Relaxed structures: R-3c AlF3(10-14) on Pbcn AlTaO4(010)

2 cells of AlF3(10-14) on 3 of AlTaO4(010), with [1-210] along [001]; the film is strained by −1.0% and −3.4% in the plane and +0.2% along its normal. The learned potential PET-MAD placed the film on the substrate, for up to three pairs of terminations. DFT then relaxed up to 6 Å on each side of the interface, with the rest of the substrate held and the rest of the film rigid, and the same atoms of each slab alone.

The interface (56 Al, 96 F, 96 O and 24 Ta atoms), relaxed in r2SCAN+rVV10:
272
Lattice="0 4.7488 0 -13.3875 0 0 0 0 56" pbc="T T F"
O -10.104 2.503 6.838
O -5.641 2.503 6.838
O -1.179 2.503 6.838
O -12.207 4.622 6.837
O -7.744 4.622 6.837
O -3.282 4.622 6.837
Al -8.925 1.188 7.199
Al -4.462 1.188 7.199
Al 0 1.188 7.199
Ta -11.156 3.562 8.02
Ta -6.694 3.562 8.02
Ta -2.231 3.562 8.02
O -9.89 0.291 8.38
O -5.427 0.291 8.38
O -0.965 0.291 8.38
O -12.423 2.085 8.379
O -7.96 2.085 8.379
O -3.498 2.085 8.379
O -10.164 2.721 9.758
O -5.701 2.721 9.758
O -1.238 2.721 9.758
O -12.149 4.404 9.758
O -7.687 4.404 9.758
O -3.224 4.404 9.758
Ta -8.926 1.187 10.059
Ta -4.463 1.187 10.059
Ta -0.001 1.187 10.059
Al -11.157 3.561 11.126
Al -6.694 3.561 11.126
Al -2.232 3.561 11.126
O -10.113 0.355 11.266
O -5.65 0.355 11.266
O -1.188 0.355 11.266
O -12.198 2.018 11.264
O -7.735 2.018 11.264
O -3.273 2.018 11.264
O -10.118 2.737 12.543
O -5.655 2.737 12.543
O -1.193 2.737 12.543
O -12.195 4.386 12.543
O -7.732 4.386 12.543
O -3.27 4.386 12.543
Al -11.156 1.187 12.631
Al -6.694 1.187 12.631
Al -2.231 1.187 12.631
Ta -8.925 3.562 13.795
Ta -4.463 3.562 13.795
Ta 0 3.562 13.795
O -10.146 0.387 14.008
O -5.683 0.387 14.008
O -1.221 0.387 14.008
O -12.167 1.987 14.008
O -7.704 1.987 14.008
O -3.242 1.987 14.008
O -9.935 2.762 15.422
O -5.473 2.762 15.422
O -1.01 2.762 15.422
O -12.377 4.362 15.422
O -7.915 4.362 15.422
O -3.452 4.362 15.422
Ta -11.156 1.187 15.636
Ta -6.694 1.187 15.636
Ta -2.231 1.187 15.636
Al -8.925 3.562 16.8
Al -4.463 3.562 16.8
Al 0 3.562 16.8
O -9.964 0.363 16.887
O -5.501 0.363 16.887
O -1.039 0.363 16.887
O -12.349 2.011 16.887
O -7.886 2.011 16.887
O -3.424 2.011 16.887
O -9.964 2.737 18.173
O -5.501 2.737 18.173
O -1.039 2.737 18.173
O -12.349 4.386 18.173
O -7.886 4.386 18.173
O -3.424 4.386 18.173
Al -8.925 1.187 18.26
Al -4.463 1.187 18.26
Al 0 1.187 18.26
Ta -11.156 3.562 19.424
Ta -6.694 3.562 19.424
Ta -2.231 3.562 19.424
O -9.935 0.387 19.638
O -5.473 0.387 19.638
O -1.01 0.387 19.638
O -12.377 1.987 19.638
O -7.915 1.987 19.638
O -3.452 1.987 19.638
O -10.146 2.762 21.052
O -5.683 2.762 21.052
O -1.221 2.762 21.052
O -12.167 4.362 21.052
O -7.704 4.362 21.052
O -3.242 4.362 21.052
Ta -8.925 1.187 21.265
Ta -4.463 1.187 21.265
Ta 0 1.187 21.265
Al -11.156 3.562 22.429
Al -6.694 3.562 22.429
Al -2.231 3.562 22.429
O -10.118 0.363 22.517
O -5.655 0.363 22.517
O -1.193 0.363 22.517
O -12.195 2.011 22.517
O -7.732 2.011 22.517
O -3.27 2.011 22.517
O -5.656 2.713 23.794
O -1.197 2.74 23.78
O -10.095 2.754 23.829
O -12.183 4.405 23.786
O -7.737 4.372 23.84
O -3.282 4.376 23.793
Al -11.131 1.193 23.9
Al -6.709 1.175 23.938
Al -2.243 1.188 23.886
Ta -4.485 3.558 25.021
Ta -0.001 3.568 24.999
Ta -8.923 3.552 25.113
O -1.215 0.401 25.229
O -12.149 2.039 25.236
O -5.702 0.327 25.295
O -10.157 0.384 25.291
O -7.695 1.987 25.328
O -3.247 1.971 25.263
O -1.029 2.775 26.61
O -5.479 2.675 26.657
O -3.439 4.354 26.698
O -12.492 4.485 26.681
O -9.836 2.737 26.77
O -8.047 4.423 26.84
Ta -11.194 1.238 26.92
Ta -2.228 1.155 26.882
Ta -6.719 1.146 27.03
O -12.273 2.28 27.929
Al -4.498 3.45 27.923
Al -0.112 3.599 27.914
O -5.52 0.174 28.046
O -3.274 2.127 28.005
Al -9.101 3.656 28.216
O -10.282 0.421 28.447
O -1.125 0.37 28.397
O -7.592 1.993 28.535
F -0.763 2.818 29.345
F -10.344 2.86 29.283
F -8.072 4.362 29.509
F -4.844 2.831 29.62
F -12.451 0.745 29.974
Al -0.817 1.186 30.103
Al -10.712 1.25 30.139
Al -7.504 1.197 30.264
F -2.583 1.635 30.347
F -5.819 0.66 30.375
Al -4.272 1.39 30.555
F -9.092 1.648 30.666
F -10.476 4.558 31.221
F -6.975 2.643 31.291
F -3.803 4.553 31.321
F -1.073 4.596 31.304
F -11.212 2.214 31.643
F -0.41 2.185 31.569
F -7.705 0.275 31.873
F -4.521 2.17 32.058
Al -0.663 3.525 32.73
Al -10.731 3.599 32.727
F -12.418 4.17 32.694
F -9.049 3.05 32.775
F -2.376 3.064 32.838
Al -7.366 3.588 32.809
Al -4.027 3.663 32.914
F -5.686 4.192 32.915
F -10.298 0.272 33.784
F -3.543 0.364 33.797
F -6.899 2.171 33.809
F -0.201 2.285 33.919
F -0.969 4.667 34.14
F -11.021 2.643 34.255
F -7.676 4.529 34.349
F -4.315 2.743 34.42
F -12.237 0.662 35.315
F -5.544 0.662 35.315
Al -10.565 1.238 35.314
Al -7.219 1.238 35.315
Al -3.871 1.238 35.314
Al -0.525 1.238 35.315
F -8.893 1.816 35.31
F -2.199 1.816 35.31
F -6.768 2.671 36.306
F -0.074 2.671 36.306
F -10.111 4.549 36.306
F -3.417 4.549 36.306
F -7.537 0.299 36.82
F -0.843 0.299 36.82
F -10.878 2.181 36.819
F -4.184 2.181 36.819
F -8.753 3.037 37.814
F -2.059 3.037 37.814
Al -10.428 3.613 37.813
Al -7.08 3.612 37.813
Al -3.734 3.613 37.813
Al -0.386 3.612 37.813
F -12.102 4.191 37.809
F -5.408 4.191 37.809
F -9.977 0.296 38.805
F -3.283 0.296 38.805
F -13.32 2.174 38.805
F -6.626 2.174 38.805
F -10.746 2.674 39.319
F -4.052 2.674 39.319
F -7.393 4.555 39.318
F -0.699 4.555 39.318
F -11.962 0.662 40.312
F -5.268 0.662 40.312
Al -10.289 1.238 40.312
Al -6.943 1.238 40.312
Al -3.595 1.238 40.312
Al -0.25 1.238 40.312
F -8.617 1.816 40.308
F -1.923 1.816 40.308
F -13.186 2.671 41.304
F -6.492 2.671 41.304
F -9.835 4.549 41.304
F -3.141 4.549 41.304
F -7.261 0.299 41.818
F -0.567 0.299 41.818
F -10.602 2.181 41.817
F -3.908 2.181 41.817
F -8.477 3.037 42.811
F -1.783 3.037 42.811
Al -10.152 3.613 42.811
Al -6.804 3.612 42.811
Al -3.459 3.613 42.811
Al -0.11 3.612 42.811
F -11.826 4.191 42.807
F -5.132 4.191 42.807
F -9.681 0.325 43.78
F -2.987 0.325 43.78
F -13.025 2.152 43.783
F -6.331 2.152 43.783
F -10.45 2.707 44.347
F -3.756 2.707 44.347
F -7.103 4.52 44.347
F -0.409 4.52 44.347
F -11.631 0.641 45.291
F -4.937 0.641 45.291
Al -13.317 1.206 45.312
Al -6.623 1.206 45.312
Al -9.97 1.27 45.31
Al -3.276 1.27 45.31
F -8.284 1.834 45.291
F -1.591 1.834 45.291
F -9.432 4.594 46.243
F -2.739 4.594 46.243
F -12.782 2.625 46.258
F -6.089 2.625 46.258
F -6.902 0.298 46.88
F -0.209 0.298 46.88
F -10.249 2.17 46.881
F -3.555 2.17 46.881
F -8.103 2.992 47.685
F -1.409 2.992 47.685
Al -13.102 3.537 47.746
Al -6.408 3.537 47.746
Al -9.748 3.688 47.735
Al -3.055 3.688 47.735
F -11.449 4.215 47.683
F -4.755 4.215 47.683
F -9.409 4.536 49.111
F -2.716 4.536 49.111
F -12.78 2.743 49.158
F -6.086 2.743 49.158

The strained slab of R-3c AlF3(10-14) alone (32 Al and 96 F atoms), relaxed in r2SCAN+rVV10:
128
Lattice="0 4.7488 0 -13.3875 0 0 0 0 33.6" pbc="T T F"
F -1.291 0.25 6.782
F -7.981 0.251 6.78
F -11.324 2.234 6.778
F -4.633 2.229 6.782
F -12.616 0.628 8.144
F -5.921 0.63 8.141
Al -7.622 1.157 8.11
Al -0.929 1.155 8.113
Al -10.971 1.324 8.11
Al -4.275 1.323 8.113
F -9.269 1.846 8.14
F -2.574 1.85 8.142
F -7.122 2.673 8.972
F -0.434 2.677 8.966
F -10.47 4.549 8.961
F -3.781 4.551 8.967
F -7.926 0.268 9.607
F -1.238 0.267 9.61
F -11.277 2.219 9.604
F -4.578 2.214 9.609
F -9.087 3.027 10.544
F -2.397 3.021 10.543
Al -10.75 3.649 10.534
Al -7.402 3.585 10.536
Al -4.057 3.647 10.537
Al -0.713 3.583 10.536
F -12.437 4.202 10.548
F -5.741 4.21 10.543
F -10.273 0.334 11.499
F -3.574 0.327 11.505
F -6.923 2.149 11.497
F -0.23 2.153 11.503
F -11.034 2.699 12.06
F -4.344 2.701 12.065
F -7.687 4.531 12.065
F -0.994 4.534 12.063
F -12.235 0.666 13.036
F -5.542 0.666 13.036
Al -10.563 1.241 13.035
Al -7.217 1.242 13.035
Al -3.869 1.241 13.035
Al -0.523 1.242 13.035
F -8.891 1.82 13.031
F -2.197 1.82 13.031
F -6.766 2.675 14.027
F -0.072 2.675 14.027
F -10.109 4.553 14.027
F -3.415 4.553 14.027
F -7.535 0.303 14.541
F -0.841 0.303 14.541
F -10.876 2.184 14.54
F -4.182 2.184 14.54
F -8.751 3.04 15.534
F -2.057 3.04 15.534
Al -10.426 3.616 15.534
Al -7.078 3.616 15.534
Al -3.732 3.616 15.534
Al -0.384 3.616 15.534
F -12.1 4.194 15.53
F -5.406 4.194 15.53
F -9.975 0.3 16.526
F -3.281 0.3 16.526
F -13.318 2.178 16.526
F -6.624 2.178 16.526
F -10.744 2.677 17.04
F -4.05 2.677 17.04
F -7.391 4.559 17.039
F -0.697 4.559 17.039
F -11.96 0.666 18.033
F -5.266 0.666 18.033
Al -10.287 1.241 18.033
Al -6.941 1.242 18.033
Al -3.593 1.241 18.033
Al -0.248 1.242 18.033
F -8.615 1.82 18.029
F -1.921 1.82 18.029
F -13.184 2.675 19.025
F -6.49 2.675 19.025
F -9.833 4.553 19.025
F -3.139 4.553 19.025
F -7.259 0.303 19.538
F -0.565 0.303 19.538
F -10.6 2.184 19.538
F -3.906 2.184 19.538
F -8.475 3.04 20.532
F -1.781 3.04 20.532
Al -10.15 3.616 20.532
Al -6.802 3.616 20.532
Al -3.457 3.616 20.532
Al -0.108 3.616 20.532
F -11.824 4.194 20.527
F -5.13 4.194 20.527
F -9.679 0.329 21.5
F -2.985 0.329 21.5
F -13.023 2.156 21.504
F -6.329 2.156 21.504
F -10.448 2.71 22.068
F -3.754 2.71 22.068
F -7.101 4.524 22.067
F -0.407 4.524 22.067
F -11.629 0.645 23.012
F -4.936 0.645 23.012
Al -13.315 1.21 23.033
Al -6.621 1.21 23.033
Al -9.968 1.273 23.031
Al -3.274 1.273 23.031
F -8.283 1.837 23.012
F -1.589 1.837 23.012
F -12.78 2.628 23.978
F -6.087 2.628 23.978
F -9.431 4.598 23.964
F -2.737 4.598 23.964
F -6.9 0.301 24.601
F -0.207 0.301 24.601
F -10.247 2.174 24.602
F -3.554 2.174 24.602
F -8.101 2.996 25.406
F -1.407 2.996 25.406
F -11.447 4.219 25.404
F -4.753 4.219 25.404
Al -13.1 3.541 25.467
Al -6.406 3.541 25.467
Al -9.746 3.691 25.456
Al -3.053 3.691 25.456
F -9.407 4.54 26.832
F -2.714 4.54 26.832
F -12.778 2.747 26.879
F -6.084 2.747 26.879

The interface (56 Al, 96 F, 96 O and 24 Ta atoms), relaxed in r2SCAN+rVV10:
272
Lattice="0 4.7488 0 -13.3875 0 0 0 0 56" pbc="T T F"
O -10.104 2.503 6.685
O -5.641 2.503 6.685
O -1.179 2.503 6.685
O -12.207 4.622 6.684
O -7.744 4.622 6.684
O -3.282 4.622 6.684
Al -8.925 1.188 7.046
Al -4.462 1.188 7.046
Al 0 1.188 7.046
Ta -11.156 3.562 7.866
Ta -6.694 3.562 7.866
Ta -2.231 3.562 7.866
O -9.89 0.291 8.226
O -5.427 0.291 8.226
O -0.965 0.291 8.226
O -12.423 2.085 8.225
O -7.96 2.085 8.225
O -3.498 2.085 8.225
O -10.164 2.721 9.604
O -5.701 2.721 9.604
O -1.238 2.721 9.604
O -12.149 4.404 9.605
O -7.687 4.404 9.605
O -3.224 4.404 9.605
Ta -8.926 1.187 9.906
Ta -4.463 1.187 9.906
Ta -0.001 1.187 9.906
Al -11.157 3.561 10.972
Al -6.694 3.561 10.972
Al -2.232 3.561 10.972
O -10.113 0.355 11.112
O -5.65 0.355 11.112
O -1.188 0.355 11.112
O -12.198 2.018 11.111
O -7.735 2.018 11.111
O -3.273 2.018 11.111
O -10.118 2.737 12.39
O -5.655 2.737 12.39
O -1.193 2.737 12.39
O -12.195 4.386 12.39
O -7.732 4.386 12.39
O -3.27 4.386 12.39
Al -11.156 1.187 12.477
Al -6.694 1.187 12.477
Al -2.231 1.187 12.477
Ta -8.925 3.562 13.641
Ta -4.463 3.562 13.641
Ta 0 3.562 13.641
O -10.146 0.387 13.855
O -5.683 0.387 13.855
O -1.221 0.387 13.855
O -12.167 1.987 13.855
O -7.704 1.987 13.855
O -3.242 1.987 13.855
O -9.935 2.762 15.268
O -5.473 2.762 15.268
O -1.01 2.762 15.268
O -12.377 4.362 15.268
O -7.915 4.362 15.268
O -3.452 4.362 15.268
Ta -11.156 1.187 15.482
Ta -6.694 1.187 15.482
Ta -2.231 1.187 15.482
Al -8.925 3.562 16.646
Al -4.463 3.562 16.646
Al 0 3.562 16.646
O -9.964 0.363 16.734
O -5.501 0.363 16.734
O -1.039 0.363 16.734
O -12.349 2.011 16.734
O -7.886 2.011 16.734
O -3.424 2.011 16.734
O -9.964 2.737 18.019
O -5.501 2.737 18.019
O -1.039 2.737 18.019
O -12.349 4.386 18.019
O -7.886 4.386 18.019
O -3.424 4.386 18.019
Al -8.925 1.187 18.107
Al -4.463 1.187 18.107
Al 0 1.187 18.107
Ta -11.156 3.562 19.271
Ta -6.694 3.562 19.271
Ta -2.231 3.562 19.271
O -9.935 0.387 19.485
O -5.473 0.387 19.485
O -1.01 0.387 19.485
O -12.377 1.987 19.485
O -7.915 1.987 19.485
O -3.452 1.987 19.485
O -10.146 2.762 20.898
O -5.683 2.762 20.898
O -1.221 2.762 20.898
O -12.167 4.362 20.898
O -7.704 4.362 20.898
O -3.242 4.362 20.898
Ta -8.925 1.187 21.112
Ta -4.463 1.187 21.112
Ta 0 1.187 21.112
Al -11.156 3.562 22.276
Al -6.694 3.562 22.276
Al -2.231 3.562 22.276
O -10.118 0.363 22.363
O -5.655 0.363 22.363
O -1.193 0.363 22.363
O -12.195 2.011 22.363
O -7.732 2.011 22.363
O -3.27 2.011 22.363
O -5.656 2.724 23.639
O -1.198 2.741 23.64
O -12.198 4.407 23.628
O -3.277 4.382 23.64
Al -2.232 1.186 23.743
O -10.113 2.748 23.667
O -7.727 4.377 23.673
Al -11.142 1.195 23.767
Al -6.709 1.182 23.77
Ta -13.372 3.57 24.849
Ta -4.464 3.54 24.86
Ta -8.93 3.559 24.925
O -5.686 0.346 25.14
O -10.152 0.378 25.14
O -1.235 0.398 25.122
O -12.172 2.028 25.113
O -3.254 1.989 25.095
O -7.678 1.999 25.157
O -1.065 2.77 26.505
O -12.395 4.405 26.499
O -3.454 4.383 26.508
O -9.823 2.703 26.571
O -5.378 2.673 26.561
O -7.953 4.396 26.605
Ta -6.648 1.14 26.82
Ta -11.149 1.215 26.841
Ta -2.236 1.191 26.768
Al -0.04 3.585 27.714
Al -4.409 3.604 27.791
O -1.083 0.34 27.885
Al -8.917 3.614 27.932
O -5.633 0.145 27.986
O -12.336 2.149 27.984
O -10.117 0.272 28.052
O -3.39 2.014 28.213
O -7.58 2.05 28.272
F -10.112 2.781 29.041
F -3.547 4.065 29.314
F -0.604 3.402 29.445
F -7.956 3.967 29.514
F -5.377 2.58 29.858
Al -3.523 2.305 30.036
Al -7.166 2.348 30.055
F -1.872 1.532 30.262
Al -0.278 2.124 30.537
F -11.992 2.631 30.548
F -8.733 1.577 30.595
Al -10.287 2.293 30.633
F -6.556 0.893 31.202
F -13.166 0.599 31.263
F -3.928 1.064 31.405
F -9.893 3.783 31.409
F -3.113 3.359 31.47
F -7.18 3.242 31.704
F -10.699 1.291 32.011
F -0.582 3.045 32.004
F -1.77 0.431 32.723
Al -3.466 4.607 32.701
Al -6.791 4.673 32.708
F -5.131 4.069 32.756
F -8.491 0.453 32.895
F -11.829 4.009 32.914
Al -0.127 4.563 32.882
Al -10.144 4.618 32.959
F -13.041 1.296 33.806
F -6.331 1.293 33.806
F -9.676 3.132 33.821
F -2.986 3.289 33.882
F -3.738 0.926 34.165
F -7.076 3.651 34.264
F -10.479 0.766 34.44
F -0.436 3.704 34.402
F -8.313 1.67 35.329
F -1.619 1.67 35.329
Al -13.334 2.246 35.329
Al -9.988 2.247 35.329
Al -6.64 2.246 35.329
Al -3.295 2.247 35.329
F -11.662 2.824 35.325
F -4.968 2.824 35.325
F -12.88 0.808 36.321
F -6.186 0.808 36.321
F -9.537 3.679 36.321
F -2.843 3.679 36.321
F -10.306 1.307 36.834
F -3.612 1.307 36.834
F -6.953 3.189 36.834
F -0.259 3.189 36.834
F -8.177 0.45 37.823
F -1.483 0.45 37.823
F -11.522 4.045 37.828
F -4.828 4.045 37.828
Al -13.197 4.621 37.828
Al -9.849 4.62 37.828
Al -6.504 4.621 37.828
Al -3.155 4.62 37.828
F -12.746 1.305 38.82
F -6.052 1.305 38.82
F -9.395 3.183 38.82
F -2.702 3.183 38.82
F -10.162 0.815 39.333
F -3.468 0.815 39.333
F -6.821 3.682 39.333
F -0.127 3.682 39.333
F -8.037 1.67 40.327
F -1.343 1.67 40.327
Al -13.058 2.246 40.327
Al -9.713 2.247 40.327
Al -6.364 2.246 40.327
Al -3.019 2.247 40.327
F -11.386 2.824 40.322
F -4.692 2.824 40.322
F -12.604 0.808 41.319
F -5.911 0.808 41.319
F -9.261 3.679 41.319
F -2.568 3.679 41.319
F -10.03 1.307 41.832
F -3.336 1.307 41.832
F -13.371 3.189 41.832
F -6.677 3.189 41.832
F -7.901 0.45 42.821
F -1.208 0.45 42.821
F -11.246 4.045 42.826
F -4.552 4.045 42.826
Al -12.922 4.621 42.826
Al -9.573 4.62 42.825
Al -6.228 4.621 42.826
Al -2.879 4.62 42.825
F -12.442 1.333 43.789
F -5.749 1.333 43.789
F -9.101 3.175 43.821
F -2.407 3.175 43.821
F -9.856 0.777 44.369
F -3.162 0.777 44.369
F -13.226 3.71 44.354
F -6.532 3.71 44.354
F -7.716 1.642 45.308
F -1.022 1.642 45.308
Al -9.395 2.216 45.34
Al -2.701 2.216 45.34
Al -12.746 2.27 45.315
Al -6.052 2.27 45.315
F -11.061 2.829 45.293
F -4.367 2.829 45.293
F -12.203 0.835 46.228
F -5.509 0.835 46.228
F -8.851 3.612 46.319
F -2.157 3.612 46.319
F -9.67 1.311 46.912
F -2.976 1.311 46.912
F -13.009 3.158 46.891
F -6.315 3.158 46.891
F -7.511 0.435 47.705
F -0.817 0.435 47.705
F -10.871 3.97 47.673
F -4.177 3.97 47.673
Al -12.502 4.683 47.727
Al -5.808 4.683 47.727
Al -9.19 4.563 47.791
Al -2.496 4.563 47.791
F -12.131 0.826 49.068
F -5.437 0.826 49.068
F -8.952 3.942 49.301
F -2.258 3.942 49.301

The strained slab of R-3c AlF3(10-14) alone (32 Al and 96 F atoms), relaxed in r2SCAN+rVV10:
128
Lattice="0 4.7488 0 -13.3875 0 0 0 0 33.6" pbc="T T F"
F -10.723 1.326 6.764
F -4.025 1.327 6.761
F -7.424 3.285 6.839
F -0.729 3.286 6.836
Al -10.389 2.183 8.133
Al -3.689 2.182 8.132
Al -7.048 2.351 8.149
Al -0.356 2.35 8.146
F -8.688 1.647 8.175
F -1.992 1.64 8.173
F -12.042 2.866 8.17
F -5.343 2.863 8.169
F -13.241 0.825 8.992
F -6.551 0.824 8.996
F -9.895 3.699 8.988
F -3.196 3.698 8.986
F -10.696 1.28 9.623
F -3.995 1.284 9.625
F -7.349 3.232 9.649
F -0.657 3.238 9.641
F -8.506 0.478 10.575
F -1.813 0.479 10.573
F -5.158 4.043 10.58
F -11.851 4.05 10.583
Al -10.168 4.607 10.561
Al -3.474 4.605 10.559
Al -6.82 4.668 10.566
Al -0.127 4.67 10.563
F -13.041 1.357 11.523
F -6.342 1.352 11.528
F -9.689 3.177 11.527
F -2.996 3.176 11.528
F -10.453 0.802 12.091
F -3.76 0.805 12.085
F -7.107 3.731 12.099
F -0.411 3.729 12.095
F -8.31 1.689 13.059
F -1.617 1.689 13.059
Al -13.331 2.264 13.058
Al -9.986 2.265 13.058
Al -6.638 2.264 13.058
Al -3.292 2.265 13.058
F -11.66 2.843 13.054
F -4.966 2.843 13.054
F -12.878 0.827 14.05
F -6.184 0.827 14.05
F -9.535 3.698 14.05
F -2.841 3.698 14.05
F -10.304 1.326 14.564
F -3.61 1.326 14.564
F -6.951 3.207 14.563
F -0.257 3.207 14.563
F -8.175 0.469 15.553
F -1.481 0.469 15.553
F -11.519 4.063 15.557
F -4.826 4.063 15.557
Al -13.195 4.639 15.557
Al -9.847 4.639 15.557
Al -6.501 4.639 15.557
Al -3.153 4.639 15.557
F -12.744 1.323 16.549
F -6.05 1.323 16.549
F -9.393 3.201 16.549
F -2.699 3.201 16.549
F -10.16 0.833 17.062
F -3.466 0.833 17.062
F -6.819 3.7 17.063
F -0.125 3.7 17.063
F -8.035 1.689 18.056
F -1.341 1.689 18.056
Al -13.056 2.264 18.056
Al -9.71 2.265 18.056
Al -6.362 2.264 18.056
Al -3.017 2.265 18.056
F -11.384 2.843 18.052
F -4.69 2.843 18.052
F -12.602 0.827 19.048
F -5.908 0.827 19.048
F -9.259 3.698 19.048
F -2.565 3.698 19.048
F -10.028 1.326 19.562
F -3.334 1.326 19.562
F -13.369 3.207 19.561
F -6.675 3.207 19.561
F -7.899 0.469 20.55
F -1.205 0.469 20.55
F -11.244 4.063 20.555
F -4.55 4.063 20.555
Al -12.919 4.639 20.555
Al -9.571 4.639 20.555
Al -6.226 4.639 20.555
Al -2.877 4.639 20.555
F -12.44 1.352 21.518
F -5.746 1.352 21.518
F -9.098 3.193 21.55
F -2.405 3.193 21.55
F -9.854 0.795 22.098
F -3.16 0.795 22.098
F -13.224 3.728 22.084
F -6.53 3.728 22.084
F -7.714 1.661 23.037
F -1.02 1.661 23.037
Al -12.744 2.288 23.044
Al -6.05 2.288 23.044
F -11.058 2.847 23.022
F -4.365 2.847 23.022
Al -9.392 2.235 23.069
Al -2.699 2.235 23.069
F -12.2 0.854 23.958
F -5.507 0.854 23.958
F -8.849 3.63 24.048
F -2.155 3.63 24.048
F -9.668 1.329 24.641
F -2.974 1.329 24.641
F -13.007 3.176 24.62
F -6.313 3.176 24.62
F -7.509 0.453 25.434
F -0.815 0.453 25.434
F -10.868 3.988 25.402
F -4.175 3.988 25.402
Al -9.188 4.581 25.52
Al -2.494 4.581 25.52
Al -12.499 4.702 25.456
Al -5.806 4.702 25.456
F -12.129 0.844 26.797
F -5.435 0.844 26.797
F -8.949 3.961 27.03
F -2.256 3.961 27.03

The strained slab of R-3c AlF3(10-14) alone (32 Al and 96 F atoms), relaxed in r2SCAN+rVV10:
128
Lattice="0 4.7488 0 -13.3875 0 0 0 0 33.6" pbc="T T F"
F -8.933 1.216 6.777
F -2.243 1.215 6.775
F -12.287 3.962 6.787
F -5.593 3.968 6.783
Al -11.926 0.131 8.11
Al -5.232 0.132 8.11
Al -8.577 0.307 8.108
Al -1.884 0.307 8.107
F -6.875 0.832 8.137
F -0.181 0.831 8.14
F -10.223 4.361 8.137
F -3.529 4.362 8.136
F -11.432 1.653 8.961
F -4.738 1.654 8.957
F -8.085 3.533 8.956
F -1.388 3.533 8.953
F -8.886 1.196 9.601
F -2.193 1.199 9.597
F -12.23 3.993 9.604
F -5.537 3.998 9.607
F -6.694 2.004 10.546
F -0.001 2.007 10.543
Al -11.703 2.562 10.533
Al -8.356 2.626 10.529
Al -5.01 2.564 10.53
Al -1.665 2.628 10.528
F -10.04 3.184 10.546
F -3.349 3.189 10.543
F -11.223 1.125 11.489
F -4.529 1.133 11.494
F -7.882 4.06 11.492
F -1.187 4.062 11.49
F -8.644 1.682 12.058
F -1.945 1.683 12.059
F -11.985 3.504 12.067
F -5.298 3.507 12.06
Al -11.52 0.221 13.024
Al -8.172 0.221 13.024
Al -4.826 0.221 13.024
Al -1.478 0.221 13.024
F -13.193 0.799 13.02
F -6.5 0.799 13.02
F -9.844 4.394 13.024
F -3.151 4.394 13.024
F -11.069 1.654 14.016
F -4.375 1.654 14.016
F -7.718 3.532 14.016
F -1.024 3.532 14.016
F -8.485 1.164 14.529
F -1.791 1.164 14.529
F -11.838 4.031 14.53
F -5.144 4.031 14.53
F -13.053 2.019 15.523
F -6.36 2.019 15.523
Al -11.381 2.595 15.523
Al -8.035 2.596 15.523
Al -4.687 2.595 15.523
Al -1.341 2.596 15.523
F -9.709 3.174 15.519
F -3.015 3.174 15.519
F -10.927 1.157 16.515
F -4.233 1.157 16.515
F -7.584 4.028 16.515
F -0.89 4.028 16.515
F -8.353 1.657 17.029
F -1.659 1.657 17.029
F -11.694 3.538 17.028
F -5 3.538 17.028
Al -11.244 0.221 18.022
Al -7.896 0.221 18.022
Al -4.551 0.221 18.022
Al -1.202 0.221 18.022
F -12.918 0.799 18.018
F -6.224 0.799 18.018
F -9.569 4.394 18.022
F -2.875 4.394 18.022
F -10.793 1.654 19.014
F -4.099 1.654 19.014
F -7.442 3.532 19.014
F -0.748 3.532 19.014
F -8.209 1.164 19.527
F -1.515 1.164 19.527
F -11.562 4.031 19.527
F -4.868 4.031 19.527
F -12.778 2.019 20.521
F -6.084 2.019 20.521
Al -11.105 2.595 20.521
Al -7.759 2.596 20.521
Al -4.411 2.595 20.521
Al -1.066 2.596 20.521
F -9.433 3.174 20.517
F -2.739 3.174 20.517
F -10.637 1.138 21.496
F -3.943 1.138 21.496
F -7.293 4.058 21.488
F -0.599 4.058 21.488
F -8.05 1.682 22.056
F -1.357 1.682 22.056
F -11.404 3.508 22.054
F -4.711 3.508 22.054
Al -10.931 0.197 23.019
Al -7.58 0.243 23.02
Al -4.237 0.197 23.019
Al -0.886 0.243 23.02
F -12.592 0.82 22.995
F -5.898 0.82 22.995
F -9.246 4.372 22.999
F -2.552 4.372 22.999
F -10.399 1.614 23.958
F -3.705 1.614 23.958
F -7.056 3.573 23.968
F -0.363 3.573 23.968
F -7.868 1.131 24.593
F -1.174 1.131 24.593
F -11.227 4.064 24.593
F -4.534 4.064 24.593
F -12.413 2.002 25.36
F -5.719 2.002 25.36
Al -10.722 2.55 25.444
Al -4.028 2.55 25.444
F -9.065 3.204 25.366
F -2.371 3.204 25.366
Al -7.38 2.641 25.451
Al -0.686 2.641 25.451
F -10.427 1.842 26.907
F -3.733 1.842 26.907
F -7.075 3.353 26.911
F -0.381 3.353 26.911
